Relaxed surfaces of BiSbMoNb5 (Pmm2)

Miller indices refer to the conventional cell with roughly a = 5.3 Å, b = 5.3 Å, c = 5.3 Å. A slab's termination, or an adsorbate's site, needn't be the most stable one. Unless it was free, the lattice is the bulk crystal's, which may come from another functional.

A (100) slab (3 Bi, 3 Mo, 15 Nb and 3 Sb atoms), relaxed in r2SCAN with the first 8 atoms held:
24
Lattice="5.275 0 0 0 5.2849 0 0 0 29.2906" pbc="T T F"
Bi 0.003 0 12.671
Mo 1.338 2.642 12.671
Nb 3.942 2.642 12.671
Nb 2.636 0 14.003
Nb 0.003 1.337 15.312
Sb 2.637 2.642 15.312
Nb 0.003 3.948 15.312
Nb 2.636 0 16.62
Bi 5.266 0 7.074
Nb 3.837 2.642 7.592
Mo 1.364 2.642 7.71
Nb 2.598 0 8.608
Nb 5.269 1.319 9.968
Nb 5.269 3.966 9.968
Sb 2.639 2.642 10.131
Nb 2.64 0 11.311
Bi 5.271 0 17.92
Mo 1.363 2.642 17.99
Nb 3.925 2.642 17.996
Nb 2.627 0 19.31
Nb 5.256 1.277 20.538
Nb 5.256 4.008 20.538
Sb 2.61 2.642 20.707
Nb 2.792 0 21.769

A (100) slab (6 Bi, 6 Mo, 30 Nb and 6 Sb atoms), relaxed in r2SCAN with the first 18 atoms held:
48
Lattice="7.467 0 0 0.0141 7.467 0 0 0 30.623" pbc="T T F"
Nb 5.603 1.867 12.671
Nb 1.877 5.601 12.671
Sb 3.733 0 13.979
Nb 0.948 0.942 13.979
Nb 2.796 2.787 13.979
Sb 0.007 3.734 13.979
Nb 4.688 4.676 13.979
Nb 6.537 6.521 13.979
Nb 5.603 1.867 15.287
Nb 1.877 5.601 15.287
Mo 2.815 0.92 16.62
Nb 0.929 2.81 16.62
Bi 3.743 3.731 16.62
Mo 6.556 4.653 16.62
Nb 4.669 6.544 16.62
Bi 0.016 7.465 16.62
Nb 5.603 1.867 17.952
Nb 1.877 5.601 17.952
Nb 1.863 5.614 7.596
Sb 3.824 0.077 8.495
Sb 7.397 3.643 8.495
Nb 0.999 0.85 8.848
Nb 2.768 2.884 8.826
Nb 4.592 4.705 8.826
Nb 6.629 6.469 8.848
Nb 5.618 1.852 9.881
Nb 1.875 5.603 10.022
Mo 2.812 0.894 11.297
Nb 0.916 2.835 11.29
Mo 6.582 4.656 11.297
Nb 4.645 6.556 11.29
Bi 7.445 0.022 11.4
Bi 3.77 3.704 11.389
Sb 0.031 3.751 19.183
Sb 3.73 7.443 19.183
Nb 0.931 0.932 19.323
Nb 2.804 2.804 19.324
Nb 4.671 4.668 19.324
Nb 6.547 6.538 19.323
Nb 5.598 1.873 20.523
Nb 1.851 5.627 20.652
Mo 2.912 1.027 21.631
Mo 6.448 4.557 21.631
Nb 0.796 2.75 21.739
Nb 4.73 6.676 21.739
Bi 3.577 3.897 22.267
Bi 0.163 7.318 22.309
Nb 5.589 1.881 22.905

A (010) slab (6 Bi, 6 Mo, 30 Nb and 6 Sb atoms), relaxed in r2SCAN with the first 18 atoms held:
48
Lattice="7.4642 0 0 0.0085 7.4642 0 0 0 30.6348" pbc="T T F"
Nb 1.87 1.864 12.675
Nb 5.606 5.596 12.675
Sb 3.732 0 13.981
Nb 6.522 0.943 13.981
Mo 4.682 2.786 13.981
Sb 0.004 3.732 13.981
Nb 2.794 4.675 13.981
Mo 0.954 6.518 13.981
Nb 1.87 1.864 15.287
Nb 5.606 5.596 15.287
Nb 4.657 0.925 16.623
Nb 6.542 2.808 16.623
Bi 3.739 3.73 16.623
Nb 0.929 4.657 16.623
Nb 2.814 6.54 16.623
Bi 0.011 7.462 16.623
Nb 1.87 1.864 17.96
Nb 5.606 5.596 17.96
Nb 1.889 1.846 7.628
Sb 7.402 3.799 8.475
Sb 3.835 7.369 8.533
Nb 6.649 0.976 8.796
Nb 2.761 4.548 8.796
Mo 4.594 2.704 8.91
Mo 1.036 6.606 8.91
Nb 5.639 5.563 9.867
Nb 1.877 1.858 10.036
Nb 4.646 0.925 11.297
Nb 6.554 2.812 11.289
Nb 0.925 4.645 11.289
Nb 2.815 6.551 11.297
Bi 3.755 3.761 11.397
Bi 7.444 7.446 11.397
Sb 3.709 0.023 19.196
Sb 0.024 3.712 19.19
Nb 6.55 0.915 19.34
Mo 4.668 2.81 19.33
Nb 2.822 4.647 19.34
Mo 0.93 6.531 19.33
Nb 5.608 5.595 20.541
Nb 1.863 1.871 20.638
Nb 4.715 0.828 21.716
Nb 6.439 2.914 21.697
Nb 0.823 4.761 21.697
Nb 2.911 6.482 21.716
Bi 0.144 0.183 22.322
Bi 3.554 3.588 22.322
Nb 5.631 5.572 22.942

A (110) slab (3 Bi, 3 Mo, 15 Nb and 3 Sb atoms), relaxed in r2SCAN with the first 8 atoms held:
24
Lattice="5.275 0 0 0 7.4712 0 0 0 25.0638" pbc="T T F"
Sb 2.637 3.73 11.126
Bi 0.003 7.466 11.126
Nb 0.003 2.806 12.049
Nb 2.636 0.936 12.068
Mo 1.338 5.596 12.993
Nb 3.942 5.596 12.993
Nb 0.003 0.915 13.938
Nb 2.636 2.785 13.919
Bi 5.266 3.702 7.305
Sb 2.624 7.448 7.48
Nb 2.614 4.516 8.338
Nb 5.274 6.687 8.294
Nb 3.928 1.871 9.31
Mo 1.35 1.884 9.357
Nb 5.274 4.7 10.15
Nb 2.637 6.453 10.184
Bi 0.002 3.773 14.799
Sb 2.637 7.423 14.789
Nb 2.644 4.726 16.037
Nb 5.267 6.5 16.028
Mo 1.34 1.837 16.508
Nb 3.952 1.838 16.583
Nb 0.178 4.382 17.547
Nb 2.495 6.854 17.52

A (001) slab (6 Bi, 6 Mo, 30 Nb and 6 Sb atoms), relaxed in r2SCAN with the first 18 atoms held:
48
Lattice="7.4712 0 0 0.0056 7.4712 0 0 0 30.605" pbc="T T F"
Nb 1.869 1.868 12.665
Nb 5.608 5.603 12.665
Bi 0 0 14.001
Nb 4.659 0.923 14
Nb 6.55 2.813 14
Bi 3.738 3.736 14.001
Nb 0.926 4.659 14
Nb 2.817 6.548 14
Mo 1.869 1.868 15.335
Mo 5.608 5.603 15.335
Sb 3.736 0 16.635
Nb 6.529 0.943 16.634
Nb 4.68 2.793 16.634
Sb 0.003 3.736 16.635
Nb 2.797 4.678 16.634
Nb 0.947 6.529 16.634
Nb 1.869 1.868 17.94
Nb 5.608 5.603 17.94
Nb 1.869 1.868 7.779
Bi 3.94 3.937 8.325
Bi 7.275 7.27 8.325
Nb 4.548 1.022 8.927
Nb 6.662 2.714 8.927
Nb 1.025 4.547 8.927
Nb 2.719 6.66 8.927
Mo 1.869 1.868 10.103
Mo 5.608 5.603 10.054
Nb 6.548 0.93 11.28
Nb 4.661 2.805 11.28
Nb 2.809 4.659 11.28
Nb 0.935 6.548 11.28
Sb 7.456 3.754 11.436
Sb 3.759 7.453 11.436
Bi 0.024 0.024 19.22
Bi 3.715 3.712 19.22
Nb 4.662 0.905 19.327
Nb 6.548 2.83 19.327
Nb 0.909 4.661 19.327
Nb 2.835 6.546 19.327
Mo 5.608 5.603 20.585
Mo 1.869 1.868 20.684
Nb 6.467 0.84 21.769
Nb 4.743 2.895 21.769
Nb 2.899 4.74 21.769
Nb 0.845 6.466 21.769
Sb 3.614 0.121 22.107
Sb 0.124 3.614 22.107
Nb 5.608 5.603 22.925

A (211) slab (5 Bi, 5 Mo, 25 Nb and 5 Sb atoms), relaxed in r2SCAN with the first 12 atoms held:
40
Lattice="7.467 0 0 0.0141 9.1458 0 0 0 24.4937" pbc="T T F"
Nb 6.523 3.802 10.636
Nb 0.929 8.393 10.623
Nb 4.674 2.295 11.702
Mo 2.815 6.85 11.715
Sb 7.46 1.526 12.246
Nb 1.863 3.806 12.235
Bi 7.469 6.097 12.247
Nb 5.603 8.393 12.255
Nb 2.782 0.754 12.792
Nb 4.655 5.345 12.779
Mo 6.542 3.802 13.87
Nb 0.948 8.393 13.857
Bi 7.312 2.954 7.668
Nb 4.874 8.452 7.689
Mo 2.662 3.839 7.838
Sb 0.112 7.524 7.824
Nb 1.983 0.664 7.998
Nb 5.349 5.261 7.963
Nb 2.919 6.922 8.55
Nb 4.506 2.37 8.566
Mo 6.521 0.692 9.523
Nb 0.979 5.289 9.483
Nb 1.817 2.299 10.029
Nb 5.615 6.847 10.017
Bi 3.72 0.023 10.187
Sb 3.742 4.618 10.215
Bi 3.724 3.042 14.313
Sb 3.738 7.602 14.29
Nb 5.62 0.783 14.445
Nb 1.844 5.355 14.48
Nb 0.898 2.336 14.952
Nb 6.498 6.898 14.974
Mo 2.938 0.673 15.888
Nb 4.529 5.305 15.967
Nb 5.342 2.336 16.539
Nb 2.069 7.012 16.509
Sb 7.333 4.617 16.627
Bi 0.094 0.106 16.812
Nb 2.627 3.76 16.843
Nb 4.676 8.407 16.832

A (121) slab (5 Bi, 5 Mo, 25 Nb and 5 Sb atoms), relaxed in r2SCAN with the first 12 atoms held:
40
Lattice="7.4642 0 0 -0.0085 9.1458 0 0 0 24.4983" pbc="T T F"
Nb 6.534 0.746 10.625
Mo 0.937 5.337 10.638
Nb 4.648 2.283 11.714
Nb 2.777 6.841 11.703
Bi 7.458 3.04 12.249
Nb 5.589 5.335 12.237
Sb 7.451 7.61 12.248
Nb 1.861 0.744 12.262
Nb 2.797 3.792 12.782
Mo 4.665 8.383 12.795
Nb 6.514 0.741 13.86
Nb 0.912 5.329 13.87
Nb 2.761 0.874 7.643
Nb 4.773 5.198 7.67
Bi 0.12 6.165 7.679
Sb 7.39 1.624 7.853
Nb 2.122 3.845 7.978
Nb 5.453 8.572 7.986
Nb 2.953 6.78 8.528
Mo 4.554 2.233 8.605
Nb 6.529 3.874 9.524
Nb 0.92 8.403 9.527
Nb 1.866 2.321 10.047
Nb 5.636 6.838 10.028
Sb 3.73 4.56 10.194
Bi 3.715 9.108 10.189
Sb 3.731 1.529 14.294
Bi 3.712 6.138 14.301
Nb 5.592 3.788 14.477
Nb 1.806 8.388 14.469
Mo 0.972 2.196 14.997
Nb 6.512 6.8 15.01
Nb 2.909 3.839 15.925
Nb 4.511 8.466 15.938
Nb 5.397 2.196 16.504
Nb 1.999 6.739 16.511
Sb 0.126 4.441 16.653
Mo 4.854 5.246 16.679
Nb 2.615 0.879 16.773
Bi 7.305 9.019 16.861

A (120) slab (10 Bi, 10 Mo, 50 Nb and 10 Sb atoms), relaxed in r2SCAN:
80
Lattice="5.275 0 0 0 23.6209 0 0 0 26.5957" pbc="T T F"
Sb 2.613 1.33 7.393
Bi 5.245 9.544 8.065
Bi 5.205 21.289 8.087
Nb 2.596 8.178 8.331
Nb 2.545 19.922 8.363
Nb 0 0.885 8.51
Nb 0.086 12.604 8.641
Nb 4.031 3.516 8.701
Nb 0.031 6.54 8.694
Nb 4.049 15.29 8.706
Nb 0.004 18.283 8.673
Mo 1.281 3.486 8.806
Mo 1.195 15.302 8.873
Nb 2.607 22.447 9.147
Nb 2.632 10.591 9.243
Sb 2.651 5.839 9.756
Sb 2.644 17.588 9.78
Nb 2.635 12.969 10.178
Nb 2.64 1.143 10.327
Mo 1.35 8.318 10.835
Nb 0.016 11.172 10.825
Mo 1.351 20.098 10.785
Nb 3.981 20.079 10.827
Nb 0.001 22.988 10.786
Nb 0.016 5.311 10.928
Nb 3.991 8.3 10.852
Bi 5.274 2.321 11.035
Nb 0 17.095 10.954
Bi 5.26 14.098 11.099
Nb 2.642 3.555 11.534
Nb 2.629 15.343 11.576
Sb 2.652 10.647 12.112
Sb 2.637 22.408 12.057
Nb 2.654 5.878 12.721
Nb 2.646 17.682 12.731
Nb 0.019 10.038 13.232
Nb 0 21.851 13.195
Mo 1.364 1.167 13.257
Nb 3.904 1.166 13.251
Bi 0.023 7.081 13.298
Mo 1.364 12.994 13.339
Nb 3.904 12.995 13.345
Bi 0.019 18.891 13.298
Nb 0.019 4.124 13.364
Nb 0 15.931 13.401
Nb 2.654 8.283 13.875
Nb 2.646 20.1 13.865
Sb 2.652 3.515 14.484
Sb 2.637 15.374 14.538
Nb 2.629 22.439 15.02
Nb 2.642 10.607 15.062
Bi 5.26 0.063 15.496
Bi 5.274 11.841 15.561
Nb 0 20.687 15.642
Nb 3.991 5.862 15.744
Nb 0.016 8.851 15.667
Nb 0.016 2.99 15.771
Mo 1.35 5.844 15.761
Nb 0.001 14.794 15.81
Mo 1.351 17.684 15.811
Nb 3.981 17.703 15.769
Nb 2.64 13.018 16.269
Nb 2.635 1.192 16.418
Sb 2.651 8.323 16.84
Sb 2.644 20.194 16.816
Nb 2.632 3.571 17.353
Nb 2.607 15.335 17.449
Mo 1.195 22.48 17.723
Mo 1.281 10.676 17.789
Nb 0.031 7.621 17.901
Nb 4.031 10.645 17.895
Nb 0.004 19.5 17.923
Nb 4.049 22.492 17.89
Nb 0.086 1.558 17.955
Nb 0 13.276 18.085
Nb 2.545 17.86 18.232
Nb 2.596 5.983 18.265
Bi 5.245 4.618 18.531
Bi 5.205 16.493 18.509
Sb 2.613 12.831 19.203

A (011) slab (3 Bi, 3 Mo, 15 Nb and 3 Sb atoms), relaxed in r2SCAN with the first 8 atoms held:
24
Lattice="5.281 0 0 0 7.467 0 0 0 25.0608" pbc="T T F"
Bi 0 0.012 11.126
Sb 2.641 3.748 11.123
Nb 0 2.826 12.047
Nb 2.641 0.958 12.07
Nb 1.332 5.619 12.99
Nb 3.949 5.619 12.99
Mo 0 0.939 13.937
Nb 2.641 2.807 13.915
Bi 0 3.735 7.337
Sb 2.641 7.456 7.491
Nb 2.641 4.589 8.342
Nb 0 6.594 8.328
Nb 1.332 1.898 9.309
Nb 3.949 1.898 9.309
Mo 0 4.722 10.167
Nb 2.641 6.458 10.203
Bi 0 3.762 14.785
Sb 2.641 7.455 14.795
Nb 0 6.536 16.023
Nb 2.641 4.729 16.054
Nb 1.343 1.863 16.588
Nb 3.938 1.863 16.588
Mo 0 4.54 17.436
Nb 2.641 6.802 17.521

A (101) slab (3 Bi, 3 Mo, 15 Nb and 3 Sb atoms), relaxed in r2SCAN with the first 8 atoms held:
24
Lattice="5.2849 0 0 0 7.4642 0 0 0 25.0548" pbc="T T F"
Mo 2.642 0.937 11.145
Nb 0 2.797 11.122
Nb 1.337 5.589 12.066
Nb 3.948 5.589 12.066
Nb 0 0.912 13.005
Nb 2.642 2.777 12.987
Bi 0 3.722 13.933
Sb 2.642 7.451 13.93
Nb 0 6.736 7.508
Mo 2.642 4.448 7.654
Nb 1.317 1.874 8.469
Nb 3.968 1.874 8.469
Nb 0 4.658 9
Nb 2.642 6.461 9.027
Sb 2.642 3.73 10.283
Bi 0 7.42 10.253
Mo 2.642 4.746 14.859
Nb 0 6.471 14.885
Nb 1.332 1.839 15.744
Nb 3.953 1.839 15.744
Nb 2.642 6.562 16.694
Nb 0 4.554 16.751
Sb 2.642 3.743 17.537
Bi 0 7.462 17.736

A (210) slab (10 Bi, 10 Mo, 50 Nb and 10 Sb atoms), relaxed in r2SCAN:
80
Lattice="5.275 0 0 0 23.6314 0 0 0 26.5904" pbc="T T F"
Bi 5.253 23.555 7.197
Sb 2.671 3.522 8.342
Nb 0.052 4.795 8.304
Sb 2.653 15.252 8.309
Nb 0.024 16.517 8.281
Nb 2.598 0.339 8.557
Nb 2.65 6.407 8.67
Nb 3.817 9.596 8.688
Nb 2.585 12.263 8.699
Nb 2.671 18.128 8.7
Nb 3.843 21.336 8.679
Mo 1.362 21.471 8.806
Mo 1.435 9.647 8.903
Nb 0.012 2.369 9.156
Nb 0.004 14.198 9.259
Bi 0.013 7.247 9.622
Bi 0.042 18.987 9.589
Nb 5.266 11.808 10.203
Nb 5.262 0.015 10.287
Nb 2.633 1.778 10.81
Mo 1.309 4.752 10.845
Nb 3.927 4.777 10.863
Nb 2.633 13.604 10.88
Mo 1.329 16.51 10.892
Nb 3.938 16.539 10.89
Nb 2.657 19.471 10.919
Nb 2.644 7.692 10.953
Sb 2.646 22.482 11.026
Sb 2.662 10.704 11.109
Nb 0.007 9.477 11.547
Nb 0 21.268 11.469
Bi 5.273 2.409 12.08
Bi 5.27 14.168 12.159
Nb 0.001 7.07 12.683
Nb 0.007 18.882 12.673
Mo 1.318 0.01 13.238
Nb 3.98 0.009 13.235
Nb 2.634 2.967 13.263
Sb 2.633 5.904 13.295
Nb 2.634 8.842 13.327
Nb 2.629 14.786 13.318
Sb 2.641 17.72 13.295
Nb 2.629 20.654 13.272
Mo 1.318 11.799 13.352
Nb 3.98 11.8 13.356
Nb 0.001 4.739 13.908
Nb 0.007 16.559 13.917
Bi 5.27 21.272 14.432
Bi 5.273 9.4 14.511
Nb 0.007 2.331 15.044
Nb 0 14.172 15.121
Sb 2.662 1.105 15.481
Nb 2.644 4.116 15.638
Sb 2.646 12.958 15.565
Nb 3.927 7.032 15.727
Mo 1.309 7.057 15.746
Nb 2.657 15.969 15.671
Mo 1.329 18.93 15.699
Nb 3.938 18.901 15.7
Nb 2.633 21.836 15.711
Nb 2.633 10.031 15.78
Nb 5.262 11.794 16.304
Nb 5.266 0.001 16.387
Bi 0.013 4.562 16.969
Bi 0.042 16.453 17.002
Nb 0.004 21.242 17.331
Nb 0.012 9.44 17.435
Mo 1.435 2.162 17.687
Mo 1.362 13.969 17.784
Nb 3.817 2.213 17.903
Nb 2.65 5.402 17.921
Nb 3.843 14.105 17.912
Nb 2.671 17.312 17.89
Nb 2.585 23.177 17.891
Nb 2.598 11.47 18.033
Sb 2.671 8.286 18.248
Nb 0.052 7.014 18.286
Nb 0.024 18.923 18.309
Sb 2.653 20.188 18.281
Bi 5.253 11.885 19.393

A (112) slab (5 Bi, 5 Mo, 25 Nb and 5 Sb atoms), relaxed in r2SCAN with the first 12 atoms held:
40
Lattice="7.4712 0 0 -0.0056 9.1458 0 0 0 24.4856" pbc="T T F"
Nb 6.529 3.793 10.632
Nb 0.921 8.384 10.623
Nb 4.68 2.281 11.699
Nb 2.812 6.84 11.713
Sb 0.003 1.512 12.243
Nb 1.869 3.79 12.232
Bi 0 6.087 12.246
Mo 5.602 8.382 12.259
Nb 2.797 0.741 12.786
Nb 4.659 5.332 12.778
Nb 6.55 3.789 13.868
Nb 0.942 8.375 13.854
Bi 7.328 2.998 7.618
Nb 2.702 3.833 7.715
Nb 4.804 8.314 7.664
Sb 0.085 7.491 7.818
Nb 1.931 0.712 8.046
Mo 5.406 5.28 8.096
Nb 2.886 6.892 8.549
Nb 4.56 2.363 8.571
Nb 6.552 0.723 9.491
Nb 0.95 5.261 9.491
Mo 1.825 2.302 10.022
Nb 5.612 6.84 10.046
Bi 3.749 0.012 10.171
Sb 3.729 4.585 10.199
Bi 3.725 3.009 14.319
Sb 3.743 7.587 14.295
Nb 5.653 0.727 14.445
Mo 1.865 5.328 14.483
Nb 0.912 2.328 15.004
Nb 6.519 6.893 14.995
Nb 2.922 0.659 15.926
Nb 4.598 5.284 15.922
Mo 5.557 2.373 16.345
Nb 2.006 6.867 16.463
Sb 7.363 4.653 16.691
Nb 2.635 3.874 16.803
Nb 4.765 8.32 16.786
Bi 0.118 0.111 16.87

A (201) slab (10 Bi, 10 Mo, 50 Nb and 10 Sb atoms), relaxed in r2SCAN with the first 22 atoms held:
80
Lattice="5.2849 0 0 0 23.5958 0 0 0 26.586" pbc="T T F"
Mo 2.642 3.549 11.531
Mo 2.642 15.347 11.531
Sb 2.642 10.61 12.112
Sb 2.642 22.408 12.112
Nb 2.642 5.878 12.697
Nb 2.642 17.676 12.697
Nb 1.337 1.173 13.294
Nb 3.948 1.173 13.294
Nb 0 4.114 13.304
Bi 0 7.073 13.295
Nb 0 10.024 13.282
Nb 1.337 12.971 13.294
Nb 3.948 12.971 13.294
Nb 0 15.912 13.304
Bi 0 18.871 13.295
Nb 0 21.822 13.282
Mo 2.642 8.266 13.892
Mo 2.642 20.064 13.892
Sb 2.642 3.529 14.474
Sb 2.642 15.327 14.474
Nb 2.642 10.595 15.058
Nb 2.642 22.393 15.058
Sb 2.642 1.194 7.427
Bi 0 9.544 8.11
Bi 0 21.308 8.145
Nb 2.642 8.231 8.327
Nb 2.642 19.99 8.358
Nb 0 0.799 8.556
Nb 0 12.537 8.634
Nb 1.27 3.481 8.71
Nb 4.015 3.481 8.71
Nb 0 6.563 8.679
Nb 1.238 15.284 8.715
Nb 4.047 15.284 8.715
Nb 0 18.327 8.664
Mo 2.642 10.549 9.305
Mo 2.642 22.389 9.26
Sb 2.642 5.844 9.741
Sb 2.642 17.604 9.75
Nb 2.642 12.946 10.176
Nb 2.642 1.15 10.355
Nb 0 11.16 10.847
Nb 0 22.964 10.846
Nb 0 5.293 10.901
Nb 1.321 8.287 10.872
Nb 3.964 8.287 10.872
Nb 0 17.09 10.909
Nb 1.328 20.082 10.859
Nb 3.957 20.082 10.859
Bi 0 2.315 11.024
Bi 0 14.099 11.028
Bi 0 0.035 15.561
Bi 0 11.825 15.57
Nb 0 2.967 15.728
Nb 1.329 5.846 15.728
Nb 3.955 5.846 15.728
Nb 0 8.83 15.693
Nb 0 14.761 15.734
Nb 1.331 17.657 15.731
Nb 3.954 17.657 15.731
Nb 0 20.633 15.685
Mo 2.642 12.99 16.226
Mo 2.642 1.169 16.428
Sb 2.642 8.316 16.847
Sb 2.642 20.155 16.851
Nb 2.642 3.511 17.347
Nb 2.642 15.312 17.387
Nb 0 1.604 17.93
Nb 0 7.596 17.941
Nb 1.27 10.656 17.88
Nb 4.015 10.656 17.88
Nb 0 19.417 17.947
Nb 1.248 22.47 17.884
Nb 4.037 22.47 17.884
Nb 0 13.348 18.021
Mo 2.642 5.952 18.137
Mo 2.642 17.805 18.116
Bi 0 16.473 18.443
Bi 0 4.642 18.488
Sb 2.642 12.903 19.137

A (111) slab (4 Bi, 4 Mo, 20 Nb and 4 Sb atoms), relaxed in r2SCAN with the first 12 atoms held:
32
Lattice="7.4642 0 0 3.7279 6.4699 0 0 0 26.2054" pbc="T T F"
Bi 7.458 4.307 11.196
Nb 1.861 0.005 11.949
Nb 6.514 1.603 11.948
Nb 2.797 4.839 11.949
Sb 3.723 2.147 12.718
Mo 8.401 2.693 13.492
Nb 5.589 4.291 13.491
Nb 8.376 5.925 13.487
Bi 3.722 6.46 14.245
Nb 2.797 0.522 14.997
Nb 5.589 2.158 14.998
Nb 2.777 3.756 14.997
Nb 0.876 1.113 7.433
Nb 5.733 0.178 7.622
Mo 4.417 4.974 7.685
Bi 3.626 2.172 7.755
Nb 6.582 2.614 8.871
Nb 9.356 4.416 8.86
Nb 6.454 5.895 8.915
Sb 7.451 0.01 9.856
Mo 4.663 0.618 10.355
Nb 1.896 2.147 10.365
Nb 4.638 3.719 10.352
Sb 7.464 4.291 15.621
Nb 8.326 1.676 16.534
Mo 4.795 4.836 16.494
Nb 9.268 6.351 16.518
Bi 3.741 2.149 17.457
Nb 6.549 2.911 17.916
Nb 9.131 4.192 17.897
Nb 6.574 5.808 17.87
Sb 3.719 6.402 18.719

A (021) slab (10 Bi, 10 Mo, 50 Nb and 10 Sb atoms), relaxed in r2SCAN with the first 22 atoms held:
80
Lattice="5.281 0 0 0 23.5994 0 0 0 26.593" pbc="T T F"
Nb 0 9.459 11.517
Nb 0 21.258 11.517
Bi 0 2.364 12.115
Bi 0 14.164 12.115
Mo 0 7.071 12.713
Mo 0 18.871 12.713
Nb 1.332 0.01 13.295
Nb 3.949 0.01 13.295
Nb 2.641 2.963 13.31
Sb 2.641 5.909 13.295
Nb 2.641 8.849 13.282
Nb 1.332 11.809 13.295
Nb 3.949 11.809 13.295
Nb 2.641 14.763 13.31
Sb 2.641 17.709 13.295
Nb 2.641 20.649 13.282
Nb 0 4.742 13.879
Nb 0 16.542 13.879
Bi 0 9.448 14.478
Bi 0 21.247 14.478
Mo 0 2.355 15.075
Mo 0 14.154 15.075
Bi 0 23.592 7.249
Sb 2.641 15.277 8.312
Sb 2.641 3.514 8.375
Mo 0 4.758 8.426
Mo 0 16.486 8.406
Nb 2.641 0.388 8.608
Nb 2.641 6.365 8.63
Nb 2.641 18.139 8.646
Nb 1.409 9.6 8.708
Nb 3.872 9.6 8.708
Nb 2.641 12.263 8.682
Nb 1.385 21.367 8.717
Nb 3.896 21.367 8.717
Nb 0 2.362 9.189
Nb 0 14.144 9.22
Bi 0 7.217 9.625
Bi 0 18.966 9.63
Mo 0 11.76 10.154
Mo 0 23.581 10.318
Nb 2.641 1.764 10.854
Nb 1.323 4.743 10.897
Nb 3.958 4.743 10.897
Nb 2.641 7.664 10.925
Nb 2.641 13.57 10.864
Nb 1.327 16.517 10.896
Nb 3.954 16.517 10.896
Nb 2.641 19.452 10.919
Sb 2.641 10.664 11.035
Sb 2.641 22.452 11.031
Sb 2.641 1.147 15.553
Sb 2.641 12.962 15.555
Nb 2.641 4.143 15.659
Nb 1.33 7.083 15.681
Nb 3.951 7.083 15.681
Nb 2.641 10.047 15.735
Nb 2.641 15.948 15.664
Nb 1.337 18.9 15.679
Nb 3.944 18.9 15.679
Nb 2.641 21.84 15.728
Nb 0 11.824 16.273
Nb 0 0.029 16.407
Bi 0 4.642 16.935
Bi 0 16.48 16.947
Mo 0 21.195 17.323
Mo 0 9.411 17.36
Nb 1.418 2.252 17.86
Nb 3.863 2.252 17.86
Nb 2.641 5.466 17.93
Nb 1.388 14.062 17.864
Nb 3.893 14.062 17.864
Nb 2.641 17.299 17.908
Nb 2.641 23.156 17.925
Nb 2.641 11.428 17.993
Sb 2.641 8.336 18.162
Sb 2.641 20.179 18.232
Nb 0 7.12 18.306
Nb 0 18.969 18.323
Bi 0 11.775 19.349

A (012) slab (10 Bi, 10 Mo, 50 Nb and 10 Sb atoms), relaxed in r2SCAN with the first 22 atoms held:
80
Lattice="5.281 0 0 0 23.6261 0 0 0 26.5797" pbc="T T F"
Nb 2.641 3.568 11.53
Nb 2.641 15.381 11.53
Sb 2.641 10.644 12.11
Sb 2.641 22.457 12.11
Nb 2.641 5.905 12.696
Nb 2.641 17.718 12.696
Nb 1.332 1.196 13.289
Nb 3.949 1.196 13.289
Mo 0 4.14 13.307
Bi 0 7.101 13.293
Nb 0 10.062 13.278
Nb 1.332 13.009 13.289
Nb 3.949 13.009 13.289
Mo 0 15.953 13.307
Bi 0 18.914 13.293
Nb 0 21.875 13.278
Nb 2.641 8.297 13.889
Nb 2.641 20.11 13.889
Sb 2.641 3.56 14.47
Sb 2.641 15.373 14.47
Nb 2.641 10.634 15.056
Nb 2.641 22.447 15.056
Sb 2.641 1.273 7.418
Bi 0 9.523 8.074
Bi 0 21.317 8.101
Nb 2.641 8.142 8.255
Nb 2.641 19.91 8.269
Nb 0 0.759 8.587
Nb 1.261 3.522 8.709
Nb 4.02 3.522 8.709
Nb 0 12.508 8.672
Nb 1.228 15.334 8.704
Nb 4.053 15.334 8.704
Mo 0 6.606 8.802
Mo 0 18.42 8.793
Nb 2.641 10.565 9.24
Nb 2.641 22.414 9.188
Sb 2.641 5.855 9.724
Sb 2.641 17.636 9.735
Nb 2.641 12.967 10.158
Nb 2.641 1.142 10.343
Nb 1.314 8.322 10.847
Nb 3.967 8.322 10.847
Mo 0 11.179 10.822
Nb 1.318 20.134 10.84
Nb 3.963 20.134 10.84
Mo 0 23.002 10.829
Nb 0 5.332 10.927
Nb 0 17.141 10.93
Bi 0 2.335 11.019
Bi 0 14.139 11.024
Bi 0 0.045 15.55
Bi 0 11.855 15.553
Nb 0 3.012 15.732
Nb 1.322 5.89 15.731
Nb 3.959 5.89 15.731
Mo 0 8.86 15.684
Nb 0 14.822 15.732
Nb 1.329 17.715 15.742
Nb 3.952 17.715 15.742
Mo 0 20.67 15.665
Nb 2.641 13.06 16.245
Nb 2.641 1.23 16.43
Sb 2.641 8.36 16.83
Sb 2.641 20.216 16.836
Nb 2.641 3.599 17.363
Nb 2.641 15.369 17.403
Mo 0 1.665 17.848
Nb 0 7.664 17.872
Nb 1.269 10.717 17.873
Nb 4.012 10.717 17.873
Nb 0 19.519 17.884
Nb 1.235 22.545 17.876
Nb 4.046 22.545 17.876
Mo 0 13.335 17.968
Nb 2.641 17.878 18.244
Nb 2.641 6.023 18.273
Bi 0 4.621 18.529
Bi 0 16.484 18.471
Sb 2.641 12.943 19.171
